Relaxed point defects in CdZn3S4 (Pmn21)

Each is one defect in a periodic cell, named by the atoms that it adds and removes. Nearby atoms may have rearranged, and its site needn't be the most stable one. Unless it was free, the lattice is the bulk crystal's, which may come from another functional.

One S vacancy (Cd8S31Zn24, charge +2), relaxed in r2SCAN+rVV10:
63
Lattice="7.7515 6.7073 -6.3535 7.7515 -6.7073 -6.3535 -7.7515 6.7073 -6.3535" pbc="T T T"
S 7.754 5.621 -16.516
Zn 5.803 4.486 -15.893
Zn 9.703 4.485 -15.891
S 2.095 4.383 -13.563
S 5.719 4.411 -13.574
S 9.789 4.411 -13.572
S 2.043 11.135 -13.571
S 7.75 1.282 -13.521
S 3.886 1.073 -13.31
S 11.62 1.077 -13.31
S 3.882 7.789 -13.349
Zn 1.946 2.226 -12.723
Zn 5.784 2.278 -12.682
Zn 9.72 2.277 -12.684
Zn 3.905 5.557 -12.73
Cd 7.753 5.612 -12.701
Zn 1.974 8.979 -12.747
Cd -0.001 12.32 -12.689
S 3.882 -1.28 -10.388
S 11.621 -1.281 -10.389
S -1.807 2.26 -10.393
S 1.808 2.26 -10.396
S 5.903 2.314 -10.373
S 9.603 2.315 -10.376
S 3.925 5.477 -10.398
S -1.883 9.012 -10.41
S 1.886 9.012 -10.414
S 7.752 5.657 -10.181
S 7.751 -1.073 -10.149
Zn 5.796 -2.282 -9.558
Zn 9.707 -2.281 -9.558
Zn 7.754 1.21 -9.559
Zn 0.001 1.129 -9.462
Cd 3.891 1.061 -9.525
Cd 11.614 1.061 -9.525
Zn 5.874 4.478 -9.536
Zn 9.63 4.478 -9.535
Cd -3.896 7.821 -9.456
Cd 3.898 7.824 -9.455
Zn -2.431 4.152 -9.388
Zn 2.433 4.151 -9.389
Zn 0.003 8.469 -9.356
S 7.753 -5.428 -7.192
S 5.657 -2.325 -7.211
S -0.001 1.287 -7.174
S 7.753 1.333 -7.206
S -2.041 4.409 -7.193
S 2.045 4.408 -7.192
S 5.707 4.424 -7.219
Cd 7.75 -1.096 -6.951
S 3.872 1.085 -6.997
Zn 5.809 -4.481 -6.368
Zn 3.85 -1.147 -6.377
Zn 5.781 2.271 -6.39
Zn -1.946 2.231 -6.33
Zn 1.946 2.23 -6.331
Zn -3.893 5.546 -6.343
Zn 3.895 5.549 -6.344
Cd 0.001 5.608 -6.348
S 3.827 -1.233 -4.046
S -1.832 2.28 -4.023
S 1.834 2.281 -4.024
Zn 0.002 1.172 -3.158

One S vacancy (Cd8S31Zn24, charge -2), relaxed in r2SCAN+rVV10:
63
Lattice="7.7515 6.7073 -6.3535 7.7515 -6.7073 -6.3535 -7.7515 6.7073 -6.3535" pbc="T T T"
S 7.741 5.729 -16.426
Zn 5.863 4.49 -15.77
Zn 9.66 4.481 -15.843
S 2.02 11.162 -13.57
S 7.725 1.237 -13.534
S 2.076 4.382 -13.484
S 9.76 4.426 -13.539
S 5.915 4.577 -13.453
S 11.55 0.988 -13.429
S 3.894 1.124 -13.262
S 3.824 7.755 -13.343
Zn 9.681 2.266 -12.752
Zn 5.843 2.388 -12.695
Zn 3.951 5.513 -12.686
Cd -0.002 5.584 -12.701
Zn 1.972 8.994 -12.712
Zn 1.885 2.223 -12.584
Cd -0.013 12.359 -12.598
S -1.952 2.356 -10.535
S 3.877 -1.291 -10.389
S 11.645 -1.281 -10.352
S 5.874 2.289 -10.354
S 9.556 2.313 -10.408
S 1.84 9.026 -10.38
S 3.837 5.388 -10.337
S -1.815 9.033 -10.332
S 7.772 -1.077 -10.174
S 1.641 2.195 -10.246
S 0.005 5.622 -10.159
S 7.712 5.64 -10.223
Zn 5.844 -2.351 -9.656
Zn -1.978 4.468 -9.571
Zn 9.621 4.501 -9.573
Cd 3.968 7.833 -9.641
Zn 9.705 -2.239 -9.464
Cd 3.793 1.102 -9.514
Cd 11.598 1.117 -9.526
Zn 7.73 1.171 -9.537
Zn 1.907 4.361 -9.471
Zn 5.84 4.473 -9.522
Zn 0.018 7.869 -9.511
Cd -3.865 7.822 -9.449
Zn -0.411 1.228 -9.04
S 5.728 -2.318 -7.309
S -2.049 4.361 -7.251
S 7.722 -5.432 -7.205
S 7.794 1.266 -7.199
S 5.721 4.422 -7.177
S 1.997 4.163 -7.139
S 4.04 1.054 -6.993
Zn -1.661 1.957 -7.03
Zn 5.713 -4.484 -6.463
Cd 0.366 -0.23 -6.452
Zn 3.891 -1.195 -6.411
Zn -3.845 5.531 -6.363
Cd 0.014 5.528 -6.375
Zn 1.886 1.836 -6.264
Zn 5.879 2.267 -6.321
Zn 3.796 5.431 -6.346
S -1.756 2.246 -4.278
S 3.844 -1.231 -4.051
S 1.871 2.327 -3.925
Zn -0.004 1.16 -3.189

One S vacancy (Cd8S31Zn24, charge +1, atomic moments summing to 0.4 μB), relaxed in r2SCAN+rVV10:
63
Lattice="7.7515 6.7073 -6.3535 7.7515 -6.7073 -6.3535 -7.7515 6.7073 -6.3535" pbc="T T T"
S 7.752 5.622 -16.525
Zn 5.802 4.473 -15.905
Zn 9.702 4.473 -15.906
S 7.753 1.267 -13.585
S 5.708 4.408 -13.582
S 9.797 4.407 -13.584
S 2.042 11.121 -13.584
S 1.963 4.465 -13.516
S 3.883 7.792 -13.357
S 3.879 1.08 -13.33
S 11.626 1.081 -13.33
Zn 1.946 2.281 -12.767
Zn 3.858 5.536 -12.763
Zn 1.927 8.949 -12.776
Zn 5.801 2.262 -12.705
Zn 9.705 2.262 -12.704
Cd 7.753 5.608 -12.718
Cd 0 5.62 -12.242
S 3.902 -1.291 -10.384
S 11.603 -1.291 -10.384
S -1.816 2.258 -10.423
S 1.819 2.258 -10.423
S 5.927 2.294 -10.385
S 9.577 2.293 -10.384
S 3.926 5.47 -10.42
S -1.879 9.01 -10.434
S 1.882 9.009 -10.433
S 7.753 -1.067 -10.206
S 7.752 5.651 -10.19
Zn 5.862 4.459 -9.551
Zn 9.643 4.459 -9.552
Zn 5.856 -2.238 -9.495
Zn 9.649 -2.238 -9.494
Zn 0.001 1.142 -9.491
Cd 3.893 1.071 -9.535
Zn 7.752 1.15 -9.498
Cd 11.612 1.072 -9.535
Zn -2.289 4.243 -9.481
Zn 2.29 4.242 -9.48
Cd -3.899 7.824 -9.489
Cd 3.902 7.824 -9.488
Zn 0.001 8.25 -9.478
S 7.753 -5.432 -7.212
S 5.79 -2.242 -7.164
S 7.753 1.189 -7.167
S 0.001 1.29 -7.189
S -2.042 4.424 -7.238
S 2.043 4.423 -7.237
S 5.712 4.414 -7.229
S 3.87 1.084 -7.004
Zn 5.809 -4.426 -6.413
Zn 3.895 -1.172 -6.41
Zn 5.826 2.242 -6.423
Cd 0 5.608 -6.362
Cd 7.753 5.614 -6.354
Zn -1.951 2.253 -6.348
Zn 1.953 2.252 -6.348
Zn -3.892 5.544 -6.35
Zn 3.893 5.544 -6.35
S 3.826 -1.236 -4.067
S -1.83 2.316 -4.03
S 1.832 2.316 -4.029
Zn 0.001 1.18 -3.182

One Cd vacancy (Cd7S32Zn24, charge -1, atomic moments summing to 0.7 μB), relaxed in r2SCAN+rVV10:
63
Lattice="7.7515 6.7073 -6.3535 7.7515 -6.7073 -6.3535 -7.7515 6.7073 -6.3535" pbc="T T T"
S 7.756 5.627 -16.511
Zn 5.816 4.441 -15.89
Zn 9.694 4.439 -15.888
Cd 3.881 7.81 -15.869
S 7.753 1.29 -13.577
S 5.675 4.42 -13.556
S 9.834 4.422 -13.554
S 2.046 11.094 -13.552
S 1.924 4.48 -13.528
S 3.859 1.089 -13.351
S 11.651 1.088 -13.348
S 3.881 7.79 -13.338
Zn 5.804 2.246 -12.716
Zn 9.704 2.246 -12.718
Zn 1.93 2.337 -12.737
Zn 3.783 5.532 -12.714
Cd 7.754 5.607 -12.711
Zn 1.869 8.892 -12.737
Cd 0.003 12.308 -12.7
S 3.892 -1.284 -10.37
S 11.616 -1.283 -10.37
S -1.839 2.3 -10.392
S 1.845 2.3 -10.391
S 5.936 2.279 -10.386
S 9.575 2.28 -10.389
S 3.876 5.418 -10.376
S -1.817 9 -10.389
S 1.825 9 -10.392
S 0.003 5.634 -10.349
S 7.753 -1.073 -10.206
S 7.755 5.621 -10.172
Zn -1.833 4.509 -9.59
Zn 1.839 4.509 -9.59
Zn 0.005 7.77 -9.573
Zn 5.849 -2.246 -9.457
Zn 9.657 -2.245 -9.46
Cd 3.876 1.102 -9.516
Zn 0.003 1.182 -9.549
Zn 5.816 4.437 -9.531
Zn 9.693 4.437 -9.529
Cd 3.869 7.799 -9.54
Zn 7.757 1.147 -9.435
S 7.756 -5.445 -7.203
S 5.838 -2.226 -7.173
S 7.753 1.116 -7.158
S 0.003 1.283 -7.208
S -2.047 4.422 -7.237
S 2.053 4.423 -7.237
S 5.713 4.386 -7.2
S 3.875 1.083 -6.985
Zn 5.83 -4.369 -6.385
Zn 3.977 -1.176 -6.361
Zn 5.886 2.184 -6.381
Zn -1.95 2.273 -6.358
Zn 1.956 2.274 -6.358
Cd 0.002 5.615 -6.367
Zn -3.875 5.542 -6.349
Zn 3.882 5.541 -6.349
S 3.881 -1.292 -4.023
S -1.831 2.304 -4.028
S 1.837 2.304 -4.028
Cd 3.89 1.09 -3.189
Zn 0.003 1.164 -3.175

One interstitial S atom (Cd8S33Zn24, charge -2), loosely relaxed in r2SCAN+rVV10:
65
Lattice="7.7515 6.7073 -6.3535 7.7515 -6.7073 -6.3535 -7.7515 6.7073 -6.3535" pbc="T T T"
S 7.691 5.781 -16.466
Zn 5.822 4.461 -15.883
Zn 9.647 4.726 -15.762
S 2.041 4.32 -13.704
S 7.776 1.3 -13.607
S 5.648 4.433 -13.567
S 9.762 4.495 -13.464
S 4.007 7.82 -13.479
S 2.044 11.015 -13.51
S 11.612 1.085 -13.425
S 3.884 1.048 -13.334
Zn 1.946 2.25 -12.759
Zn 5.831 2.271 -12.753
Zn 9.703 2.272 -12.749
Cd 7.657 5.638 -12.662
Cd -0.001 5.579 -12.601
Zn 3.769 5.588 -12.559
Zn 1.963 8.76 -12.556
Cd 0.082 12.296 -12.623
S 1.992 6.593 -11.34
S 11.62 -1.339 -10.463
S 6.03 2.191 -10.435
S -1.901 2.306 -10.44
S 9.602 2.263 -10.414
S 1.817 2.418 -10.434
S -1.808 9.001 -10.372
S 7.763 -1.162 -10.256
S 3.881 -1.139 -10.308
S 4.307 5.186 -10.228
S 1.793 9.372 -10.245
S 7.852 5.621 -10.139
S -0.395 5.524 -9.966
Zn 1.942 4.714 -9.769
Cd 3.755 7.68 -9.658
Zn 5.798 -2.252 -9.554
Zn 9.682 -2.337 -9.618
Zn 7.81 1.046 -9.561
Cd 11.63 1.014 -9.597
Zn 0.1 7.825 -9.635
Zn -0.023 1.323 -9.542
Cd 3.876 1.274 -9.541
Zn 9.694 4.397 -9.472
Cd -3.852 7.82 -9.51
Zn 6.129 4.267 -9.394
Zn -2.193 4.358 -9.382
S 7.705 1.275 -7.28
S 2.063 4.45 -7.339
S 7.736 -5.467 -7.2
S 5.701 -2.274 -7.222
S 0.026 1.308 -7.212
S -2.108 4.408 -7.072
S 5.792 4.399 -7.109
S 3.885 1.103 -7.003
Cd 0.014 5.621 -6.457
Zn 5.778 -4.447 -6.414
Zn 1.967 2.314 -6.425
Zn 3.886 5.544 -6.441
Zn 3.886 -1.136 -6.324
Zn -1.919 2.245 -6.33
Zn 5.83 2.23 -6.339
Zn -3.951 5.526 -6.275
S 1.826 2.222 -4.103
S 3.785 -1.26 -4.004
S -1.886 2.264 -4.001
Zn -0.026 1.157 -3.17

One interstitial S atom (Cd8S33Zn24, charge -1, atomic moments summing to 0.7 μB), loosely relaxed in r2SCAN+rVV10:
65
Lattice="7.7515 6.7073 -6.3535 7.7515 -6.7073 -6.3535 -7.7515 6.7073 -6.3535" pbc="T T T"
S 7.791 5.788 -16.503
Zn 9.73 4.641 -15.893
Zn 5.84 4.665 -15.883
Cd 3.865 7.831 -15.834
S 7.784 1.257 -13.609
S 2.073 4.401 -13.61
S 5.744 4.436 -13.576
S 9.805 4.429 -13.586
S 2.041 11.117 -13.546
S 3.928 1.069 -13.418
S 11.635 1.075 -13.405
S 3.877 7.766 -13.31
Zn 2.012 2.258 -12.765
Zn 5.844 2.252 -12.768
Zn 9.715 2.253 -12.758
Zn 3.884 5.507 -12.67
Cd 0.002 5.611 -12.653
Cd 7.777 5.62 -12.701
Zn 1.945 8.96 -12.665
Cd 0.025 12.334 -12.663
S 1.358 6.127 -10.503
S 3.961 -1.21 -10.405
S 11.61 -1.203 -10.407
S 5.996 2.236 -10.431
S 9.563 2.222 -10.423
S -1.839 2.28 -10.413
S 1.917 2.279 -10.418
S 4.233 5.355 -10.38
S -1.361 6.176 -10.44
S -1.771 9.298 -10.392
S 1.871 9.254 -10.376
S 7.784 -1.17 -10.24
S 7.777 5.666 -10.179
Zn 5.842 -2.298 -9.561
Zn 9.735 -2.306 -9.567
Zn 7.776 1.044 -9.558
Cd -3.637 7.72 -9.63
Cd 3.77 7.746 -9.612
Zn 0.039 7.937 -9.589
Cd 3.955 1.118 -9.478
Zn 0.041 1.29 -9.496
Zn -2.235 4.344 -9.509
Zn 2.275 4.349 -9.508
Zn 6.039 4.349 -9.492
Zn 9.499 4.332 -9.482
S 7.784 -5.425 -7.193
S 5.719 -2.31 -7.245
S 0.033 1.305 -7.178
S 7.784 1.283 -7.249
S -2.052 4.36 -7.205
S 2.105 4.366 -7.207
S 5.761 4.416 -7.201
S 3.942 1.061 -6.953
Zn 5.806 -4.457 -6.402
Zn -3.859 5.557 -6.377
Cd 0.023 5.582 -6.444
Zn 3.913 5.558 -6.375
Zn 3.898 -1.2 -6.317
Zn -1.942 2.223 -6.316
Zn 2.006 2.224 -6.314
Zn 5.877 2.264 -6.317
S 3.55 -1.384 -4.035
S -1.832 2.242 -4.007
S 1.942 2.231 -4.005
Zn 0.053 1.191 -3.16

One interstitial Cd atom (Cd9S32Zn24, charge +2), relaxed in r2SCAN+rVV10:
65
Lattice="7.7515 6.7073 -6.3535 7.7515 -6.7073 -6.3535 -7.7515 6.7073 -6.3535" pbc="T T T"
S 7.752 5.586 -16.511
Zn 5.82 4.43 -15.879
Zn 9.684 4.429 -15.879
S 7.752 1.24 -13.579
S 5.694 4.414 -13.567
S 9.81 4.413 -13.567
S 2.067 11.163 -13.564
S 1.991 4.382 -13.516
S 4 0.993 -13.392
S 11.501 0.992 -13.393
S 3.87 7.76 -13.323
Zn 2.156 2.103 -12.803
Zn 5.847 2.27 -12.737
Zn 9.656 2.27 -12.736
Zn 3.871 5.517 -12.684
Cd 7.752 5.566 -12.665
Zn 2.003 9.025 -12.712
Cd 0.001 12.269 -12.671
Cd -0.004 3.421 -11.717
S 3.89 -1.316 -10.352
S 11.614 -1.316 -10.352
S -1.875 2.223 -10.365
S 1.874 2.226 -10.364
S 5.902 2.312 -10.423
S 9.598 2.312 -10.422
S 3.879 5.4 -10.375
S -1.834 8.99 -10.406
S 1.833 8.99 -10.406
S 0.001 5.589 -10.203
S 7.752 -1.067 -10.121
S 7.752 5.625 -10.137
Zn 7.75 1.207 -9.616
Cd 3.863 7.779 -9.572
Zn 5.844 -2.283 -9.535
Zn 9.66 -2.284 -9.535
Cd 3.997 1.017 -9.474
Cd 11.504 1.016 -9.474
Zn 5.831 4.451 -9.525
Zn 9.672 4.452 -9.525
Zn -0.001 7.925 -9.532
Zn -0.001 1.056 -9.442
Zn -2.009 4.442 -9.448
Zn 2.009 4.444 -9.449
S 7.752 1.53 -7.3
S 7.753 -5.443 -7.17
S 5.763 -2.326 -7.162
S 0 1.234 -7.16
S -2.017 4.371 -7.166
S 2.017 4.371 -7.167
S 5.685 4.456 -7.211
S 3.882 1.052 -6.969
Zn 5.598 -4.612 -6.455
Cd 7.754 -0.733 -6.523
Zn 5.749 2.317 -6.359
Zn 3.882 -1.191 -6.331
Zn -1.94 2.211 -6.336
Zn 1.94 2.21 -6.337
Zn -3.843 5.491 -6.313
Zn 3.842 5.49 -6.313
Cd 0 5.603 -6.303
S 3.873 -1.307 -4.021
S -1.834 2.272 -4.011
S 1.835 2.272 -4.012
Cd 3.889 1.072 -3.217
Zn 0.001 1.151 -3.185

One interstitial Zn atom (Cd8S32Zn25, charge +2), relaxed in r2SCAN+rVV10:
65
Lattice="7.7515 6.7073 -6.3535 7.7515 -6.7073 -6.3535 -7.7515 6.7073 -6.3535" pbc="T T T"
S 7.75 5.603 -16.536
Zn 5.813 4.45 -15.902
Zn 9.703 4.596 -15.847
S 2.026 4.418 -13.561
S 5.745 4.391 -13.583
S 9.781 4.399 -13.57
S 2.04 11.17 -13.597
S 7.744 1.271 -13.52
S 3.877 1.082 -13.342
S 11.615 1.062 -13.266
S 3.854 7.776 -13.343
Zn 3.923 5.498 -12.817
Zn 1.942 9.036 -12.826
Zn 1.944 2.24 -12.738
Zn 5.788 2.25 -12.706
Zn 9.682 2.261 -12.693
Cd 7.752 5.622 -12.707
Zn 1.984 6.716 -10.954
S 3.885 -1.296 -10.409
S 11.625 -1.282 -10.369
S 1.836 2.236 -10.414
S -1.816 2.27 -10.38
S 5.896 2.313 -10.387
S 9.58 2.309 -10.379
S 3.827 5.471 -10.4
S 1.873 8.941 -10.411
S -1.855 9.013 -10.42
S 7.753 -1.057 -10.158
S 0.058 5.66 -10.221
S 7.761 5.661 -10.185
Zn 5.837 -2.238 -9.563
Zn 9.682 4.473 -9.566
Zn 9.675 -2.251 -9.549
Zn 0.01 1.133 -9.518
Cd 3.885 1.072 -9.518
Cd 11.612 1.087 -9.547
Zn 7.746 1.182 -9.545
Zn -2.085 4.357 -9.514
Zn 5.975 4.409 -9.481
Cd -3.879 7.818 -9.506
Zn 1.93 4.283 -9.446
Cd 4.101 7.927 -9.352
Zn -0.11 7.961 -9.437
S 7.743 -5.425 -7.21
S 5.631 -2.346 -7.248
S -0.003 1.273 -7.212
S 7.752 1.274 -7.206
S -2.034 4.42 -7.231
S 2.033 4.396 -7.179
S 5.699 4.416 -7.212
S 3.87 1.069 -7
Cd 7.64 -1.151 -6.499
Zn 3.852 -1.159 -6.365
Zn -1.948 2.249 -6.403
Zn 5.788 2.244 -6.388
Zn -3.869 5.554 -6.375
Cd 7.742 5.625 -6.354
Zn 5.817 -4.47 -6.339
Zn 1.942 2.225 -6.348
Zn 3.867 5.516 -6.33
Cd -0.002 5.602 -6.325
S -1.764 2.327 -4.088
S 3.874 -1.251 -4.048
S 1.851 2.302 -4.034
Zn 0.037 1.184 -3.17

Cd in place of one S atom (Cd9S31Zn24, charge +4), relaxed in r2SCAN+rVV10:
64
Lattice="7.7515 6.7073 -6.3535 7.7515 -6.7073 -6.3535 -7.7515 6.7073 -6.3535" pbc="T T T"
S 7.765 5.541 -16.51
Zn 5.811 4.399 -15.845
Zn 9.705 4.402 -15.834
Zn 2.115 2.154 -13.757
S 7.758 1.243 -13.568
S 1.968 4.445 -13.473
S 5.698 4.432 -13.541
S 9.793 4.421 -13.543
S 2.068 11.148 -13.548
S 3.983 1.024 -13.375
S 11.528 1.008 -13.356
S 3.897 7.776 -13.328
Zn 5.845 2.286 -12.748
Zn 9.664 2.272 -12.731
Zn 3.897 5.552 -12.674
Zn 2.022 9.013 -12.69
Cd 0.015 12.248 -12.676
Cd 7.756 5.541 -12.596
Cd 0.283 3.333 -11.733
S 3.857 -1.3 -10.367
S -1.686 2.278 -10.386
S 5.919 2.344 -10.425
S 9.635 2.325 -10.419
S 3.868 5.363 -10.364
S -1.789 8.992 -10.4
S 1.888 8.975 -10.385
S 11.633 -1.286 -10.301
S 0.002 5.555 -10.25
S 7.71 -1.036 -10.078
S 7.75 5.612 -10.086
Zn 9.634 -2.199 -9.591
Zn 7.79 1.251 -9.601
Cd -3.728 7.683 -9.596
Zn 5.804 -2.282 -9.525
Cd 11.539 1.068 -9.475
Zn 9.68 4.449 -9.496
Zn 5.829 4.454 -9.462
Cd 3.916 7.776 -9.533
Zn 0.043 7.975 -9.506
Zn -1.968 4.448 -9.412
Cd 4.28 0.883 -9.35
Zn -0.386 0.803 -9.216
Zn 1.973 4.981 -9.244
S 7.773 1.538 -7.285
S 5.735 -2.321 -7.161
S 5.669 4.473 -7.171
S 7.744 -5.446 -7.14
S 0.016 1.247 -7.071
S -2.023 4.387 -7.146
S 2 4.402 -7.087
S 3.901 1.062 -6.917
Cd 7.611 -0.729 -6.56
Zn 5.601 -4.539 -6.443
Zn 3.859 -1.206 -6.309
Zn -1.954 2.244 -6.299
Zn 1.983 2.219 -6.303
Zn 5.793 2.342 -6.341
Zn -3.867 5.51 -6.335
Zn 3.855 5.522 -6.254
Cd -0.049 5.635 -6.245
S 3.897 -1.373 -4.014
S -1.818 2.288 -3.992
S 1.892 2.273 -3.908
Zn -0.016 1.132 -3.22

Cd in place of one S atom (Cd9S31Zn24, charge -2), relaxed in r2SCAN+rVV10:
64
Lattice="7.7515 6.7073 -6.3535 7.7515 -6.7073 -6.3535 -7.7515 6.7073 -6.3535" pbc="T T T"
S 7.713 5.452 -16.509
Zn 9.748 4.415 -15.965
Cd 4.034 7.943 -15.921
Zn 5.742 4.452 -15.807
S 2.093 4.399 -13.679
S 9.849 4.407 -13.615
S 2.045 11.113 -13.559
S 4.003 0.957 -13.536
S 7.74 1.378 -13.494
S 5.68 4.403 -13.495
S 3.865 7.797 -13.381
S 11.657 1.138 -13.289
Zn 1.995 1.969 -12.903
Zn 9.716 2.287 -12.664
Cd 7.784 5.524 -12.703
Zn 3.819 5.552 -12.685
Zn 1.929 8.949 -12.724
Cd 0.014 12.362 -12.675
Zn 5.732 2.239 -12.625
Cd 0.143 5.528 -12.581
Cd 1.315 2.709 -10.707
S 3.939 -1.317 -10.422
S 11.674 -1.165 -10.351
S -1.528 2.253 -10.378
S 1.842 8.961 -10.39
S -1.928 9.09 -10.418
S 5.645 2.194 -10.305
S 9.55 2.237 -10.342
S 3.883 5.539 -10.346
S 7.735 -1.034 -10.187
S 7.74 5.522 -10.195
S -0.095 5.899 -10.087
Zn 9.704 -2.163 -9.594
Cd 3.243 1.077 -9.568
Zn -1.829 4.433 -9.596
Zn 5.746 4.403 -9.56
Zn 5.858 -2.228 -9.509
Zn 7.607 1.19 -9.506
Zn 9.675 4.404 -9.53
Cd 3.929 7.87 -9.464
Zn -0.105 8.08 -9.472
Zn 1.875 4.616 -9.344
Zn 0.677 0.73 -9.191
S 7.648 -5.526 -7.426
S -1.998 4.379 -7.265
S 5.786 -2.275 -7.185
S 7.746 1.233 -7.181
S 5.73 4.424 -7.224
S 3.902 1.089 -6.964
S -0.01 1.234 -7.038
S 2.068 4.522 -7.026
Zn 3.921 -1.149 -6.388
Zn -1.983 2.255 -6.369
Zn 5.812 2.261 -6.387
Zn -3.825 5.489 -6.374
Cd -0.044 5.683 -6.358
Zn 5.899 -4.443 -6.335
Zn 1.98 2.279 -6.348
Zn 3.955 5.598 -6.306
S 3.881 -1.409 -4.07
S -1.83 2.349 -4.068
S 1.835 2.315 -4.023
Cd 3.875 0.995 -3.335
Zn -0.039 1.097 -3.345

Cd in place of one S atom (Cd9S31Zn24, charge -4), loosely relaxed in r2SCAN+rVV10:
64
Lattice="7.7515 6.7073 -6.3535 7.7515 -6.7073 -6.3535 -7.7515 6.7073 -6.3535" pbc="T T T"
S 7.748 5.712 -16.459
Zn 5.733 4.645 -15.876
Zn 9.766 4.646 -15.877
Cd 3.819 7.872 -15.794
S 1.962 4.417 -13.676
S 5.664 4.51 -13.567
S 9.837 4.509 -13.569
S 2.012 11.213 -13.588
S 3.954 1.08 -13.45
S 7.749 1.587 -13.468
S 11.545 1.079 -13.449
S 3.805 7.76 -13.298
Zn 1.992 2.267 -12.847
Zn 1.88 9.022 -12.782
Zn 5.751 2.348 -12.651
Zn 9.747 2.347 -12.651
Zn 3.745 5.509 -12.717
Cd 7.751 5.651 -12.732
Cd -0.002 12.36 -12.63
Cd 0 5.641 -12.391
S 7.751 -1.128 -10.465
S -1.888 2.149 -10.486
S 1.885 2.146 -10.483
S -1.947 9.328 -10.506
S 1.944 9.328 -10.505
S 3.973 -1.163 -10.356
S 11.528 -1.16 -10.358
S 3.928 5.267 -10.443
S 5.945 2.335 -10.345
S 9.555 2.333 -10.344
S 7.75 5.701 -10.209
Cd -0.005 5.833 -9.796
Zn 5.897 -2.356 -9.666
Zn 9.606 -2.355 -9.668
Zn 7.75 1.044 -9.637
Zn 5.877 4.531 -9.551
Zn 9.621 4.53 -9.551
Zn -0.002 8.362 -9.637
Zn -0.003 1.248 -9.506
Zn -1.912 4.253 -9.479
Zn 1.905 4.253 -9.486
Cd 3.931 1.163 -9.44
Cd -2.468 7.06 -9.286
Cd 2.46 7.058 -9.281
S 5.787 -2.289 -7.32
S 7.75 1.288 -7.327
S 7.75 -5.435 -7.21
S -0.001 1.339 -7.165
S 5.737 4.505 -7.234
S -2.201 4.221 -7.073
S 2.195 4.219 -7.076
S 3.944 1.051 -6.945
Cd -0.003 5.635 -6.919
Zn 5.756 -4.44 -6.495
Zn 4.003 -1.2 -6.364
Zn 5.868 2.314 -6.431
Zn -3.877 5.59 -6.314
Zn 3.872 5.587 -6.316
Zn -2.006 2.156 -6.124
Zn 2.005 2.156 -6.125
S 3.818 -1.442 -4.089
S -2.011 2.129 -3.864
S 2.009 2.129 -3.864
Zn -0.001 1.279 -3.217

Cd in place of one S atom (Cd9S31Zn24, charge +3, atomic moments summing to 0.5 μB), relaxed in r2SCAN+rVV10:
64
Lattice="7.7515 6.7073 -6.3535 7.7515 -6.7073 -6.3535 -7.7515 6.7073 -6.3535" pbc="T T T"
S 7.753 5.575 -16.54
Zn 5.805 4.418 -15.872
Zn 9.677 4.412 -15.848
S 7.767 1.263 -13.569
S 5.7 4.429 -13.561
S 9.77 4.419 -13.551
S 2.038 11.117 -13.561
Zn 2.1 2.182 -13.515
S 1.988 4.451 -13.514
S 3.981 1.022 -13.384
S 11.602 1.054 -13.337
S 3.879 7.784 -13.342
Zn 5.853 2.286 -12.74
Zn 9.692 2.263 -12.726
Zn 3.889 5.555 -12.71
Zn 1.962 8.972 -12.703
Cd 7.743 5.569 -12.624
Cd 0.796 2.961 -11.128
S 3.83 -1.286 -10.389
S -1.747 2.311 -10.396
S 5.914 2.339 -10.414
S 9.6 2.315 -10.408
S 3.88 5.409 -10.383
S -1.801 8.998 -10.401
S 1.858 8.984 -10.388
S 11.631 -1.269 -10.331
S -0.013 5.595 -10.204
S 7.71 -1.048 -10.118
S 7.748 5.635 -10.112
Zn 9.645 -2.196 -9.57
Zn 7.769 1.213 -9.556
Zn 5.792 -2.261 -9.54
Cd 11.561 1.093 -9.499
Zn -1.983 4.479 -9.454
Zn 5.829 4.468 -9.488
Zn 9.67 4.451 -9.516
Cd 3.894 7.81 -9.511
Zn 0.023 7.929 -9.518
Cd 4.175 0.936 -9.401
Zn -0.343 0.871 -9.273
Zn 1.986 4.869 -9.307
S 7.748 -5.422 -7.155
S 5.682 -2.287 -7.208
S 7.754 1.363 -7.237
S -2.036 4.399 -7.172
S 5.68 4.435 -7.191
S 0.001 1.27 -7.105
S 2.018 4.427 -7.113
S 3.874 1.084 -6.953
Zn 5.706 -4.444 -6.422
Cd 7.644 -0.954 -6.434
Zn 5.814 2.293 -6.356
Zn -3.894 5.495 -6.357
Cd 7.751 5.57 -6.364
Zn 3.839 -1.18 -6.341
Zn 1.966 2.25 -6.317
Zn -1.976 2.254 -6.318
Zn 3.884 5.548 -6.287
Cd -0.047 5.641 -6.279
S 3.87 -1.326 -4.032
S -1.834 2.299 -4.01
S 1.862 2.301 -3.968
Cd 3.955 1.037 -3.252
Zn -0.013 1.162 -3.211
